Relaxed point defects in Ta3BeB5 (Amm2)

Each is one defect in a periodic cell, named by the atoms that it adds and removes. Nearby atoms may have rearranged, and its site needn't be the most stable one. Unless it was free, the lattice is the bulk crystal's, which may come from another functional.

One interstitial H atom (B20Be4HTa12), relaxed in r2SCAN with the lattice free:
37
Lattice="6.5291 0 0 -16.3226 1.5774 -8.2142 0 4.7335 8.2144" pbc="T T T"
B -11.442 1.575 -6.346
B -8.145 1.575 -6.346
B -14.688 3.15 -5.459
B -11.428 3.15 -5.459
Ta -9.794 1.575 -4.566
Ta -6.529 1.575 -4.563
B -11.426 3.153 -3.669
B -8.161 3.153 -3.669
B -8.169 1.577 -2.781
B -4.889 1.577 -2.781
Ta -6.529 3.149 -1.886
Ta -9.794 3.152 -1.884
B -4.878 1.583 -1.011
B -1.651 1.583 -1.011
B -11.445 4.722 -1.011
B -8.142 4.722 -1.011
Be -8.161 3.15 -0.023
Be -4.897 3.15 -0.023
Ta 3.265 1.579 0.934
Ta -6.529 4.724 0.937
Ta 0 1.597 0.959
Ta -9.794 4.701 0.962
B -4.897 3.152 1.859
B -1.632 3.152 1.859
B -4.898 4.728 2.754
B -1.631 4.728 2.754
Ta 0 3.151 3.652
Ta 3.265 3.151 3.651
B -4.892 4.73 4.54
B -1.637 4.73 4.54
B 1.637 3.148 5.434
B 4.892 3.148 5.434
Ta 0 4.734 6.287
Ta 3.265 4.729 6.319
H 0 4.726 8.175
Be 1.665 4.728 8.19
Be 4.864 4.728 8.19
